Relaxed structures: C2/c Y2SiO5(10-1) on P4/n SrBr2(100)

2 cells of Y2SiO5(10-1) on 2 of SrBr2(100), with [010] along [01-1]; the film is strained by +2.4% and −4.2% in the plane and +0.9% along its normal. The learned potential PET-MAD placed the film on the substrate, for up to three pairs of terminations. DFT then relaxed up to 6 Å on each side of the interface, with the rest of the substrate held and the rest of the film rigid, and the same atoms of each slab alone.

The interface (80 Br, 160 O, 32 Si, 40 Sr and 64 Y atoms), relaxed in r2SCAN+rVV10:
376
Lattice="7.0854 11.5981 0 -7.0854 11.5981 0 0 0 57.6" pbc="T T F"
Br 0.213 6.102 6.639
Br 0.213 17.701 6.639
Br -2.389 12.872 7.53
Br 4.696 12.872 7.53
Sr -1.3 3.951 8.272
Sr -1.3 15.549 8.272
Sr 1.825 7.673 8.627
Sr 1.824 19.271 8.627
Br -2.528 9.011 9.083
Br 4.557 9.011 9.083
Br 0.968 2.284 9.202
Br 0.968 13.882 9.202
Br -3.495 17.168 9.808
Br 3.59 17.168 9.808
Sr -1.176 11.692 10.032
Sr 5.909 11.692 10.032
Br 0.071 5.861 10.276
Br 0.071 17.459 10.276
Br 0.755 9.338 10.967
Br 0.755 20.936 10.967
Br -2.6 14.061 11.258
Br 4.485 14.061 11.258
Sr 1.769 3.808 11.812
Sr 1.769 15.406 11.812
Sr -1.833 7.548 11.934
Sr -1.833 19.146 11.934
Br -2.654 10.514 12.551
Br 4.432 10.514 12.551
Br -6.367 12.562 12.552
Br 0.718 12.562 12.552
Br 2.64 6.888 13.444
Br 2.64 18.486 13.444
Br -0.756 4.777 13.478
Br -0.756 16.375 13.478
Sr -5.324 9.879 14.011
Sr 1.761 9.879 14.011
Sr -1.761 13.479 14.172
Sr 5.324 13.479 14.172
Br -4.446 14.95 14.802
Br 2.64 14.95 14.802
Br -0.756 8.212 14.869
Br -0.756 19.811 14.869
Br 0 0 15.891
Sr 1.004 5.799 15.891
Br -3.543 11.598 15.891
Br 0 11.598 15.891
Br 3.543 11.598 15.891
Sr 1.004 17.397 15.891
Br -0.756 3.386 16.913
Br -0.756 14.984 16.913
Br -4.446 8.246 16.98
Br 2.64 8.246 16.98
Sr -1.761 9.717 17.61
Sr 5.324 9.718 17.61
Sr -5.324 13.317 17.772
Sr 1.761 13.317 17.772
Br 2.64 4.71 18.338
Br -0.756 6.821 18.305
Br 2.64 16.308 18.338
Br -0.756 18.419 18.305
Br -2.64 12.687 19.243
Br 4.446 12.687 19.243
Br -6.33 10.576 19.277
Br 0.756 10.576 19.277
Sr -1.761 4.08 19.81
Sr -1.761 15.678 19.81
Sr 1.761 7.68 19.971
Sr 1.761 19.278 19.971
Br -2.64 9.151 20.601
Br 4.446 9.151 20.601
Br 0.756 2.413 20.668
Br 0.756 14.011 20.668
Br -3.543 5.799 21.69
Br 0 5.799 21.69
Br 3.543 5.799 21.69
Sr -1.004 11.598 21.69
Sr 6.082 11.598 21.69
Br 0 17.397 21.69
Br 0.756 9.185 22.712
Br 0.756 20.783 22.712
Br -2.64 14.045 22.78
Br 4.446 14.045 22.78
Sr 1.761 3.918 23.409
Sr 1.761 15.517 23.409
Sr -1.761 7.518 23.571
Sr -1.761 19.116 23.571
Br -2.64 10.509 24.137
Br 4.446 10.509 24.137
Br -6.33 12.62 24.104
Br 0.756 12.62 24.104
Br 2.635 18.578 25.016
Br -0.65 4.82 25.101
Br 2.666 7.004 25.125
Br -0.681 16.294 25.057
Sr -5.478 9.887 25.544
Sr 1.815 9.941 25.612
Sr -1.851 13.521 25.673
Sr 5.362 13.472 25.731
Br 2.868 15.166 26.205
Br -4.283 15.302 26.559
Br -0.719 19.384 26.631
Br -0.736 8.087 26.77
Br 6.665 11.216 27.24
Br -0.204 11.596 27.291
Br -3.936 11.898 27.36
Br 3.327 11.923 27.356
Sr 1.196 17.172 27.49
Sr 1.142 6.08 28.161
Br -0.441 3.402 28.409
Br -4.528 8.182 28.4
Br -0.664 14.86 28.406
Br 2.971 8.611 28.464
Sr -2.218 9.994 28.759
Sr 1.613 13.022 29.524
Sr -1.217 20.343 29.547
Sr -4.923 13.858 29.597
Br 3.204 15.797 29.934
Br -3.373 16.61 30.005
Br -6.349 10.933 30.278
Br 0.145 10.345 30.457
O 0.079 5.995 30.593
O 3.299 11.872 30.815
O -3.01 13.063 30.831
O 0.381 18.965 30.776
O -3.29 10.367 31.061
Y -0.837 3.986 31.206
Y -4.84 8.614 31.294
Y 2.82 9.74 31.28
O 5.452 13.549 31.332
Y -1.385 14.601 31.274
O 0.033 16.27 31.262
O 1.997 7.738 31.375
O 0.962 2.884 31.701
O 4.639 8.74 31.719
O 0.433 13.572 31.726
Si 0.753 6.793 31.851
O -3.081 7.727 31.931
Si -3.262 11.831 31.877
Si 4.21 12.661 31.907
Si 0.188 17.771 31.876
Y 0.08 0.867 32.546
Y 3.698 6.637 32.501
Y -1.656 9.369 32.547
Y 1.841 15.339 32.511
O 1.565 17.61 32.745
O 1.571 5.769 32.813
O -0.255 7.644 32.794
O -1.977 11.617 32.848
O 5.032 11.598 32.824
O -4.61 12.038 32.766
O 3.261 13.591 32.832
O -1.102 17.998 32.833
O -0.739 4.258 33.402
O -1.638 14.265 33.439
O -5.203 8.594 33.451
O 2.803 9.989 33.473
O -3.364 16.191 33.554
O 3.721 16.24 33.666
Y 1.51 3.817 33.776
Y 5.053 9.623 33.839
O 0.165 10.34 33.784
Y -0.134 12.644 33.765
O 0.102 22.11 33.752
Y -3.713 6.892 33.862
O 0.617 1.785 34.412
Si -1.935 4.541 34.447
O 4.127 7.551 34.414
O 1.193 14.485 34.399
O -2.317 8.664 34.458
Si 1.613 10.305 34.516
Si -2.554 15.119 34.453
Si 0.968 20.979 34.513
Y -0.307 7.824 35.114
Y -4.659 12.175 35.062
Y 3.216 13.618 35.1
Y -1.117 17.987 35.089
O -1.732 5.982 35.186
O 1.815 11.789 35.166
O -3.724 14.244 35.184
O -0.174 20.037 35.212
O -2.072 3.403 35.591
O -5.175 10.047 35.648
O -1.629 15.837 35.573
O 1.486 9.224 35.712
O 1.313 6.489 35.835
O 4.85 12.29 35.835
O -2.712 11.45 35.876
O 0.857 17.24 35.854
O 1.014 3.883 36.189
O -4.092 7.223 36.198
O 4.558 9.675 36.198
O -0.552 13.002 36.162
Y -0.427 2.047 36.326
Y 3.112 7.83 36.334
Y 0.376 15.074 36.341
Y -3.155 9.299 36.363
Si 1.181 5.319 36.952
O -1.331 8.115 37.039
Si 4.724 11.117 36.952
Si -1.714 12.149 36.95
O -5.516 12.784 37.041
O 2.212 13.915 37.039
Si 1.829 17.948 36.95
O -1.973 18.583 37.041
Y -2.264 5.984 37.525
Y 1.278 11.783 37.525
Y -4.105 14.624 37.541
Y -0.562 20.424 37.541
O 2.628 5.267 37.699
O -0.891 11.011 37.74
O 6.171 11.066 37.699
O 2.652 16.81 37.74
O -0.046 5.554 37.968
O 3.497 11.353 37.968
O -2.569 13.038 37.981
O 0.974 18.837 37.981
O -0.714 2.064 38.556
O 2.829 7.863 38.556
O -3.236 9.548 38.569
O 0.306 15.347 38.569
O -2.393 4.088 38.797
O -5.911 9.836 38.834
O 1.15 9.887 38.797
O -2.368 15.635 38.834
Y -1.018 9.112 39.011
Y -6.263 12.077 38.996
Y 2.524 14.911 39.011
Y -2.72 17.876 38.996
O -1.952 6.984 39.497
O 1.591 12.783 39.497
O -4.854 13.916 39.496
O -1.311 19.715 39.496
Si -1.568 2.952 39.588
Si 1.974 8.751 39.588
Si -4.465 9.783 39.583
Si -0.922 15.582 39.583
Y -0.175 5.82 40.219
Y 3.367 11.619 40.219
Y -2.876 13.09 40.238
Y 0.667 18.889 40.238
O 0.778 7.895 40.332
O -4.29 11.239 40.311
O 4.321 13.694 40.332
O -0.748 17.038 40.311
O -0.624 3.652 40.711
O 2.919 9.451 40.711
O -4.624 8.673 40.757
O -1.082 14.472 40.757
O 1.837 5.131 40.941
O 5.38 10.93 40.941
O -1.252 11.707 40.893
O 2.291 17.506 40.893
O 0.434 0.887 41.322
O 3.977 6.686 41.322
O -1.584 9.14 41.34
O 1.958 14.939 41.34
Y 1.389 2.963 41.434
Y -3 7.288 41.412
Y 4.932 8.762 41.434
Y 0.543 13.088 41.412
Si 2.782 5.83 42.065
Si -1.409 10.598 42.066
Si 6.324 11.629 42.065
Si 2.134 16.397 42.066
O -1.02 6.465 42.155
O 2.522 12.264 42.155
O -3.921 13.395 42.153
O -0.378 19.194 42.153
Y -4.855 11.263 42.639
Y -1.312 17.062 42.639
Y 0.39 8.306 42.655
Y 3.933 14.105 42.655
O 0.038 10.546 42.813
O 3.58 16.345 42.813
O -3.481 16.29 42.854
O 0.062 22.089 42.854
O 1.926 6.719 43.095
O -2.636 10.833 43.082
O 5.469 12.518 43.095
O 0.907 16.632 43.082
O 1.259 3.229 43.683
O -3.304 7.343 43.67
O 4.802 9.028 43.683
O 0.239 13.142 43.67
O -1.416 3.517 43.949
O 2.127 9.316 43.949
O -4.983 9.367 43.911
O -1.44 15.166 43.911
Y -1.768 5.758 44.11
Y 1.775 11.557 44.11
Y -3.608 14.391 44.125
Y -0.066 20.19 44.125
O -0.359 7.598 44.61
O -4.543 12.263 44.611
O 3.184 13.397 44.61
O -1 18.062 44.611
Si 0.03 3.464 44.697
Si -4.159 8.231 44.702
Si 3.573 9.263 44.697
Si -0.616 14.03 44.702
Y -2.766 11.1 45.333
Y 0.777 16.899 45.333
O 0.205 4.92 45.425
Y 1.619 6.771 45.352
O 3.747 10.72 45.425
Y 5.162 12.57 45.352
O -1.812 13.175 45.446
O 1.73 18.974 45.446
O -3.222 8.918 45.831
O 0.32 14.717 45.831
O -0.109 2.353 45.87
O 3.434 8.152 45.87
O 3.269 5.433 46.054
O -0.774 10.334 46.133
O 6.812 11.232 46.054
O 2.769 16.133 46.133
O -2.15 6.068 46.438
O 1.393 11.867 46.438
O -4.098 14.429 46.438
O -0.556 20.228 46.438
Y -1.255 8.175 46.62
Y -5.561 12.606 46.595
Y 2.287 13.974 46.62
Y -2.019 18.405 46.595
O 0.571 7.011 47.244
Si 0.213 11.03 47.21
O 4.114 12.809 47.244
Si -3.945 15.877 47.179
Si 3.756 16.829 47.21
Si -0.402 21.676 47.179
O -3.549 11.772 47.257
O -0.007 17.571 47.257
Y -0.355 4.824 47.797
Y 3.188 10.623 47.797
Y -2.08 13.646 47.785
Y 1.463 19.445 47.785
O -6.074 10.054 47.98
O -2.532 15.853 47.98
O 0.995 9.926 48.09
O 4.538 15.725 48.09
O 1.89 4.439 48.178
O 5.433 10.238 48.178
O -0.598 11.999 48.202
O 2.945 17.799 48.202
O -0.477 2.873 48.917
O -1.253 8.324 48.901
O 3.066 8.672 48.917
O -3.865 8.891 48.908
O -5.711 12.616 48.893
O 2.29 14.123 48.901
O -0.322 14.69 48.908
O -2.169 18.415 48.893
Y 0.956 7.812 49.169
Y -4.109 11.114 49.193
Y 4.499 13.611 49.169
Y -0.566 16.913 49.193
O 0.141 5.782 49.728
O 3.683 11.581 49.728
O -2.71 12.828 49.727
O 0.833 18.627 49.727
Si 0.4 1.882 49.88
Si 3.942 7.681 49.88
Si -2.549 8.622 49.863
Si 0.994 14.421 49.863
Y 1.798 4.718 50.334
Y 5.341 10.517 50.334
Y -0.966 11.905 50.338
Y 2.577 17.704 50.338
O 2.751 6.702 50.468
O -2.304 10.132 50.501
O 6.294 12.501 50.468
O 1.238 15.931 50.501
O -2.901 7.441 50.895
O 0.641 13.24 50.895
O 1.238 2.731 50.955
O 4.781 8.53 50.955

The strained slab of C2/c Y2SiO5(10-1) alone (160 O, 32 Si and 64 Y atoms), relaxed in r2SCAN+rVV10:
256
Lattice="7.0854 11.5981 0 -7.0854 11.5981 0 0 0 33.6" pbc="T T F"
O -0.045 6.058 6.672
O 3.498 11.857 6.672
O -2.985 12.961 6.736
O 0.558 18.76 6.736
O -3.591 10.274 7.129
O -0.048 16.072 7.129
O 1.977 7.892 7.165
O 5.519 13.691 7.166
Y -0.588 4.069 7.298
Y -4.921 8.493 7.293
Y 2.955 9.868 7.297
Y -1.379 14.292 7.293
Si 0.785 6.912 7.752
Si -3.346 11.781 7.769
Si 4.328 12.711 7.752
Si 0.197 17.58 7.769
O 1.057 3.001 7.916
O -3.182 7.568 7.915
O 4.6 8.8 7.916
O 0.36 13.367 7.915
Y 0.229 0.978 8.474
Y 3.771 6.777 8.474
Y -1.793 9.285 8.45
Y 1.75 15.083 8.45
O 1.656 5.912 8.712
O -0.194 7.776 8.732
O -2.033 11.512 8.729
O 5.199 11.71 8.712
O -4.644 12.082 8.725
O 3.348 13.574 8.733
O 1.51 17.311 8.729
O -1.101 17.881 8.725
O -1.735 14.203 9.432
O 1.808 20.001 9.432
O -0.696 4.337 9.457
O 2.846 10.136 9.456
O -3.343 16.266 9.528
O 0.2 22.065 9.528
O 0.18 10.337 9.647
O 3.723 16.136 9.646
Y 1.547 3.961 9.842
Y 5.089 9.76 9.842
Y -3.813 6.75 9.854
Y -0.27 12.549 9.854
O 0.62 1.784 10.396
O 4.163 7.583 10.396
O -2.349 8.621 10.385
O 1.193 14.42 10.385
Si -2.559 15.169 10.416
Si 0.983 20.968 10.416
Si -1.951 4.512 10.451
Si 1.592 10.311 10.451
Y -0.331 7.789 11.039
Y -4.631 12.223 11.007
Y 3.212 13.588 11.039
Y -1.088 18.022 11.007
O -1.798 5.966 11.183
O 1.746 11.765 11.183
O -3.74 14.327 11.183
O -0.197 20.126 11.183
O -5.123 10.07 11.499
O -1.58 15.869 11.5
O 1.469 9.165 11.587
O 5.012 14.964 11.587
O 1.309 6.439 11.753
O -2.662 11.468 11.795
O 4.852 12.238 11.753
O 0.881 17.267 11.795
O 0.999 3.867 12.207
O -4.095 7.238 12.185
O 4.542 9.666 12.207
O -0.552 13.037 12.185
Y -0.424 2.027 12.296
Y 3.119 7.826 12.296
Y -3.145 9.295 12.308
Y 0.398 15.094 12.308
Si 1.179 5.323 12.925
Si 4.722 11.122 12.925
Si -1.716 12.153 12.923
Si 1.827 17.952 12.923
O -1.333 8.12 13.011
O -5.518 12.789 13.014
O 2.21 13.919 13.011
O -1.975 18.588 13.014
Y -2.267 5.988 13.498
Y 1.276 11.787 13.498
Y -4.107 14.629 13.513
Y -0.564 20.428 13.513
O 2.626 5.271 13.671
O -0.893 11.016 13.713
O 6.168 11.071 13.671
O 2.65 16.815 13.713
O -0.048 5.559 13.941
O 3.495 11.357 13.941
O -2.571 13.043 13.953
O 0.972 18.841 13.953
O -0.716 2.069 14.528
O 2.827 7.868 14.528
O -3.238 9.553 14.541
O 0.304 15.352 14.541
O -2.395 4.092 14.77
O -5.913 9.841 14.807
O 1.148 9.891 14.77
O -2.37 15.64 14.807
Y -1.02 9.116 14.983
Y -6.266 12.082 14.968
Y 2.522 14.915 14.983
Y -2.723 17.881 14.968
O -1.954 6.988 15.47
O 1.588 12.787 15.47
O -4.856 13.921 15.468
O -1.313 19.72 15.468
Si -1.57 2.957 15.56
Si 1.972 8.756 15.56
Si -4.467 9.787 15.556
Si -0.925 15.586 15.556
Y -0.178 5.825 16.191
Y 3.365 11.624 16.191
Y -2.878 13.094 16.211
Y 0.665 18.893 16.211
O 0.776 7.9 16.304
O -4.293 11.244 16.283
O 4.319 13.699 16.304
O -0.75 17.043 16.283
O -0.626 3.657 16.683
O -4.626 8.678 16.729
O 2.917 9.456 16.683
O -1.084 14.477 16.729
O 1.835 5.136 16.913
O 5.378 10.935 16.913
O -1.254 11.712 16.866
O 2.289 17.511 16.866
O 0.432 0.892 17.295
O 3.975 6.691 17.295
O -1.587 9.145 17.313
O 1.956 14.944 17.313
Y 1.387 2.968 17.407
Y -3.002 7.293 17.384
Y 4.929 8.767 17.407
Y 0.54 13.092 17.384
Si 2.779 5.835 18.037
Si -1.411 10.603 18.039
Si 6.322 11.633 18.037
Si 2.132 16.401 18.039
O -1.022 6.47 18.128
O 2.52 12.269 18.128
O -3.923 13.399 18.125
O -0.38 19.198 18.125
Y 0.388 8.31 18.627
Y -4.857 11.268 18.612
Y 3.931 14.11 18.627
Y -1.314 17.067 18.612
O 0.035 10.551 18.785
O -3.483 16.295 18.827
O 3.578 16.35 18.785
O 0.059 22.094 18.827
O 1.924 6.724 19.067
O -2.638 10.838 19.055
O 5.467 12.523 19.067
O 0.905 16.637 19.055
O -3.306 7.348 19.643
O 0.237 13.147 19.643
O 1.257 3.234 19.655
O 4.799 9.033 19.655
O -1.418 3.522 19.921
O 2.125 9.321 19.921
O -4.985 9.372 19.884
O -1.442 15.171 19.884
Y -1.77 5.763 20.082
Y 1.772 11.562 20.082
Y -3.611 14.396 20.097
Y -0.068 20.195 20.097
O -0.361 7.602 20.582
O -4.545 12.268 20.584
O 3.182 13.401 20.582
O -1.002 18.067 20.584
Si 0.028 3.469 20.67
Si -4.161 8.236 20.674
Si 3.571 9.268 20.67
Si -0.618 14.035 20.674
Y 1.617 6.776 21.325
Y -2.768 11.104 21.305
Y 5.16 12.575 21.325
Y 0.775 16.903 21.305
O 0.203 4.925 21.398
O 3.745 10.724 21.398
O -1.814 13.179 21.418
O 1.728 18.978 21.418
O -0.111 2.358 21.843
O 3.432 8.157 21.843
O -3.224 8.923 21.804
O 0.318 14.722 21.804
O 3.267 5.438 22.026
O 6.81 11.237 22.026
O -0.776 10.339 22.105
O 2.767 16.138 22.105
O -2.152 6.073 22.41
O 1.391 11.872 22.41
O -4.101 14.434 22.41
O -0.558 20.233 22.41
Y -1.258 8.18 22.592
Y -5.564 12.61 22.568
Y 2.285 13.979 22.592
Y -2.021 18.409 22.568
O 0.569 7.015 23.216
Si 0.211 11.035 23.183
O -3.552 11.777 23.23
O 4.112 12.814 23.216
Si -3.947 15.881 23.151
Si 3.754 16.834 23.183
O -0.009 17.576 23.23
Si -0.404 21.68 23.151
Y -0.357 4.829 23.77
Y 3.185 10.627 23.77
Y -2.082 13.651 23.757
Y 1.461 19.45 23.757
O -6.077 10.059 23.953
O -2.534 15.858 23.953
O 0.993 9.931 24.062
O 4.535 15.73 24.062
O 1.888 4.444 24.15
O 5.431 10.242 24.15
O -0.6 12.004 24.174
O 2.943 17.803 24.174
O -0.479 2.877 24.89
O -1.255 8.329 24.874
O 3.063 8.676 24.89
O -3.867 8.896 24.88
O -5.714 12.62 24.865
O 2.287 14.128 24.874
O -0.324 14.695 24.88
O -2.171 18.419 24.865
Y 0.954 7.817 25.141
Y 4.497 13.616 25.141
Y -4.111 11.119 25.166
Y -0.568 16.918 25.166
O 0.138 5.786 25.7
O 3.681 11.585 25.7
O -2.712 12.832 25.699
O 0.83 18.631 25.699
Si -2.551 8.626 25.835
Si 0.991 14.425 25.835
Si 0.397 1.887 25.853
Si 3.94 7.686 25.853
Y 1.796 4.723 26.307
Y 5.339 10.522 26.307
Y -0.968 11.91 26.311
Y 2.574 17.709 26.311
O 2.749 6.706 26.44
O 6.292 12.505 26.44
O -2.307 10.136 26.473
O 1.236 15.935 26.473
O 1.236 2.735 26.928
O -2.904 7.446 26.867
O 4.779 8.535 26.928
O 0.639 13.245 26.867
